Relaxed structures: PtNb2Se6

Biaxial strain was applied to PtNb2Se6 in the (010) plane. Positive strain is tensile. Indices refer to the conventional cell of the ordered crystal (C2/m). The atoms and the rest of the lattice relaxed, so that the only stress is the imposed one.

PtNb2Se6 (C2/m), relaxed in rev-vdW-DF2 (VASP):
{"group": "C2/m", "cell": {"a": 12.588, "b": 3.365, "c": 10.458, "beta": 116.87}, "sites": [["Nb", "4i", 0.1764, 0.5, 0.2864], ["Pt", "2a", 0, 0, 0], ["Se", "4i", 0.0026, 0, 0.2386], ["Se", "4i", 0.1598, 0.5, 0.5398], ["Se", "4i", 0.2202, 0, 0.1249]]}

PtNb2Se6 (C2/m), -1.6% biaxial strain in the (010) plane, relaxed in r2SCAN+D3(BJ) (VASP):
{"group": "C2/m", "cell": {"a": 12.337, "b": 3.399, "c": 10.255, "beta": 116.49}, "sites": [["Nb", "4i", 0.1786, 0.5, 0.2873], ["Pt", "2a", 0, 0, 0], ["Se", "4i", 0.004, 0, 0.2407], ["Se", "4i", 0.1583, 0.5, 0.5404], ["Se", "4i", 0.2209, 0, 0.1235]]}

PtNb2Se6 (C2/m), -1.6% biaxial strain in the (010) plane, relaxed in rev-vdW-DF2 (VASP):
{"group": "C2/m", "cell": {"a": 12.386, "b": 3.383, "c": 10.29, "beta": 116.87}, "sites": [["Nb", "4i", 0.1762, 0.5, 0.2852], ["Pt", "2a", 0, 0, 0], ["Se", "4i", 0.0014, 0, 0.241], ["Se", "4i", 0.1582, 0.5, 0.5398], ["Se", "4i", 0.223, 0, 0.1239]]}

PtNb2Se6 (C2/m), -0.8% biaxial strain in the (010) plane, relaxed in r2SCAN+D3(BJ) (VASP):
{"group": "C2/m", "cell": {"a": 12.437, "b": 3.391, "c": 10.339, "beta": 116.49}, "sites": [["Nb", "4i", 0.1787, 0.5, 0.2879], ["Pt", "2a", 0, 0, 0], ["Se", "4i", 0.0046, 0, 0.2396], ["Se", "4i", 0.1591, 0.5, 0.5404], ["Se", "4i", 0.2195, 0, 0.124]]}

PtNb2Se6 (C2/m), -0.8% biaxial strain in the (010) plane, relaxed in rev-vdW-DF2 (VASP):
{"group": "C2/m", "cell": {"a": 12.487, "b": 3.374, "c": 10.374, "beta": 116.87}, "sites": [["Nb", "4i", 0.1763, 0.5, 0.2858], ["Pt", "2a", 0, 0, 0], ["Se", "4i", 0.002, 0, 0.2398], ["Se", "4i", 0.159, 0.5, 0.5398], ["Se", "4i", 0.2216, 0, 0.1244]]}

PtNb2Se6 (C2/m), +0.8% biaxial strain in the (010) plane, relaxed in r2SCAN+D3(BJ) (VASP):
{"group": "C2/m", "cell": {"a": 12.638, "b": 3.375, "c": 10.506, "beta": 116.49}, "sites": [["Nb", "4i", 0.1788, 0.5, 0.289], ["Pt", "2a", 0, 0, 0], ["Se", "4i", 0.0059, 0, 0.2374], ["Se", "4i", 0.1608, 0.5, 0.5406], ["Se", "4i", 0.2167, 0, 0.1251]]}

PtNb2Se6 (C2/m), +0.8% biaxial strain in the (010) plane, relaxed in rev-vdW-DF2 (VASP):
{"group": "C2/m", "cell": {"a": 12.688, "b": 3.357, "c": 10.541, "beta": 116.87}, "sites": [["Nb", "4i", 0.1765, 0.5, 0.287], ["Pt", "2a", 0, 0, 0], ["Se", "4i", 0.0032, 0, 0.2374], ["Se", "4i", 0.1606, 0.5, 0.5399], ["Se", "4i", 0.2188, 0, 0.1255]]}

PtNb2Se6 (C2/m), +1.6% biaxial strain in the (010) plane, relaxed in r2SCAN+D3(BJ) (VASP):
{"group": "C2/m", "cell": {"a": 12.738, "b": 3.368, "c": 10.589, "beta": 116.49}, "sites": [["Nb", "4i", 0.1789, 0.5, 0.2895], ["Pt", "2a", 0, 0, 0], ["Se", "4i", 0.0066, 0, 0.2363], ["Se", "4i", 0.1616, 0.5, 0.5407], ["Se", "4i", 0.2154, 0, 0.1256]]}

PtNb2Se6 (C2/m), +1.6% biaxial strain in the (010) plane, relaxed in rev-vdW-DF2 (VASP):
{"group": "C2/m", "cell": {"a": 12.789, "b": 3.349, "c": 10.625, "beta": 116.87}, "sites": [["Nb", "4i", 0.1765, 0.5, 0.2876], ["Pt", "2a", 0, 0, 0], ["Se", "4i", 0.0039, 0, 0.2363], ["Se", "4i", 0.1615, 0.5, 0.54], ["Se", "4i", 0.2175, 0, 0.126]]}

PtNb2Se6 (C2/m), +1.6% biaxial strain in the (010) plane, other dimensions held, relaxed in r2SCAN+D3(BJ) (VASP):
{"group": "C2/m", "cell": {"a": 12.738, "b": 3.383, "c": 10.589, "beta": 116.49}, "sites": [["Nb", "4i", 0.179, 0.5, 0.2896], ["Pt", "2a", 0, 0, 0], ["Se", "4i", 0.0069, 0, 0.2364], ["Se", "4i", 0.1619, 0.5, 0.5408], ["Se", "4i", 0.2153, 0, 0.1257]]}

PtNb2Se6 (C2/m), +1.6% biaxial strain in the (010) plane, other dimensions held, relaxed in rev-vdW-DF2 (VASP):
{"group": "C2/m", "cell": {"a": 12.789, "b": 3.365, "c": 10.625, "beta": 116.87}, "sites": [["Nb", "4i", 0.1767, 0.5, 0.2876], ["Pt", "2a", 0, 0, 0], ["Se", "4i", 0.0043, 0, 0.2365], ["Se", "4i", 0.1619, 0.5, 0.5401], ["Se", "4i", 0.2174, 0, 0.1262]]}
